Relaxed point defects in Cs4BaI6 (R-3c)

Each is one defect in a periodic cell, named by the atoms that it adds and removes. Nearby atoms may have rearranged, and its site needn't be the most stable one. Unless it was free, the lattice is the bulk crystal's, which may come from another functional.

I in place of one Cs atom (Ba6Cs23I37, charge +4), relaxed in r2SCAN+rVV10:
66
Lattice="7.3598 12.7475 0 14.7196 0 0 0 0 -18.4332" pbc="T T T"
Ba 0.134 0.087 -18.34
I 13.086 11.176 -17.595
I 12.843 6.288 -17.168
I 17.195 8.619 -17.19
Cs 16.625 4.927 -17.102
Cs 9.914 8.902 -17.114
Cs 17.216 12.352 -17.09
Cs 7.405 4.445 -17.046
I 6.299 10.236 -16.516
I 3.487 0.073 -16.413
Ba 14.37 8.745 -15.383
I 1.273 1.592 -15.302
I 9.593 2.338 -14.613
I 4.586 4.012 -14.527
I 8.491 6.87 -14.091
Cs 4.546 7.845 -13.876
Cs 12.056 4.88 -13.63
Cs 8.129 11.189 -13.481
I 15.286 11.421 -13.505
I 15.637 6.332 -13.43
I 11.44 9.147 -13.23
Ba 7.355 3.93 -12.625
I 13.872 1.936 -12.062
I 12.277 11.729 -11.983
Cs 2.448 3.814 -11.058
Cs 10.257 0.364 -11.007
I 20.288 10.262 -11.026
Cs 14.646 8.714 -10.676
I 5.665 1.477 -10.587
I 10.057 4.11 -10.415
I 5.533 5.871 -10.439
Cs 8.804 7.67 -10.272
I 10.063 11.196 -9.987
Ba 14.369 0.155 -9.296
I 16.338 6.414 -8.244
I 11.944 8.022 -8.115
I 15.587 11.28 -8.143
Cs 7.422 4.052 -7.728
Cs 12.937 4.286 -7.689
Cs 19.077 9.073 -7.644
I 1.706 2.161 -7.527
I 8.438 10.315 -7.49
I 11.855 0.439 -7.222
Cs 12.023 12.251 -7.113
Ba 14.713 8.585 -6.147
I 6.629 7.097 -5.38
I 5.508 2.335 -5.085
I 10.112 3.843 -5.112
Cs 17.493 4.997 -4.739
Cs 14.669 0.379 -4.586
Cs 10.33 7.949 -4.581
Cs 9.123 0.036 -4.505
I 13.76 5.9 -4.246
I 17.45 8.969 -4.14
I 13.096 10.685 -3.941
Ba 7.346 4.484 -3.239
I 9.133 10.837 -2.026
Cs 4.478 0.97 -1.799
I 19.429 12.611 -1.794
I 15.691 2.801 -1.733
Cs 11.839 3.773 -1.659
Cs 5.665 8.753 -1.729
Cs 14.688 8.303 -1.56
I 9.151 6.519 -1.265
I 8.207 1.837 -1.211
I 4.638 5.054 -1.245

I in place of one Cs atom (Ba6Cs23I37, charge +3, atomic moments summing to 0.7 μB), loosely relaxed in r2SCAN+rVV10:
66
Lattice="7.3598 12.7475 0 14.7196 0 0 0 0 -18.4332" pbc="T T T"
Ba 0.139 0.044 -18.307
I 13.135 11.205 -17.536
I 17.232 8.532 -17.43
I 12.896 6.277 -17.194
Cs 16.594 4.82 -17.063
Cs 9.982 8.873 -17.145
Cs 7.363 4.472 -17.002
Cs 17.323 12.277 -16.964
I 6.307 10.147 -16.563
I 3.46 0.04 -16.407
Ba 14.538 8.723 -15.411
I 1.251 1.529 -15.234
I 9.408 2.317 -14.544
I 4.578 4.13 -14.49
I 8.522 7.034 -14.057
Cs 19.118 7.975 -13.798
Cs 12.01 4.89 -13.638
I 11.644 9.351 -13.462
I 16.393 10.755 -13.495
Cs 8.101 11.048 -13.464
I 15.547 6.213 -13.413
Ba 7.352 4.17 -12.585
I 12.635 11.909 -12.354
I 13.896 1.959 -12.039
Cs 2.522 3.76 -11.015
I 20.228 10.309 -10.963
Cs 10.214 0.484 -10.948
I 6.001 1.491 -10.757
Cs 14.587 8.764 -10.739
I 10.038 4.276 -10.371
I 5.515 5.993 -10.341
Cs 8.73 7.852 -10.162
I 9.999 11.373 -10.216
Ba 14.419 0.118 -9.258
I 16.309 6.468 -8.267
I 11.907 8.079 -8.098
I 15.545 11.315 -8.099
Cs 7.363 4.006 -7.737
Cs 12.906 4.334 -7.698
Cs 19.08 9.132 -7.611
I 1.617 2.249 -7.438
Cs 11.866 12.205 -7.253
I 11.831 0.505 -7.223
I 8.289 10.348 -7.231
Ba 14.67 8.608 -6.17
I 6.467 6.937 -5.311
I 5.49 2.238 -5.108
I 10.063 3.84 -5.12
Cs 17.487 4.999 -4.762
Cs 14.628 0.314 -4.573
Cs 10.191 7.943 -4.639
Cs 9.073 0.036 -4.509
I 13.715 5.917 -4.267
I 17.379 8.984 -4.124
I 12.988 10.687 -4.005
Ba 7.312 4.376 -3.208
I 9.102 10.792 -2.004
Cs 4.455 0.902 -1.778
I 15.667 2.755 -1.727
Cs 11.838 3.764 -1.683
Cs 5.595 8.689 -1.712
I 19.42 12.607 -1.747
Cs 14.563 8.354 -1.587
I 9.111 6.488 -1.28
I 4.61 4.949 -1.236
I 8.218 1.782 -1.138
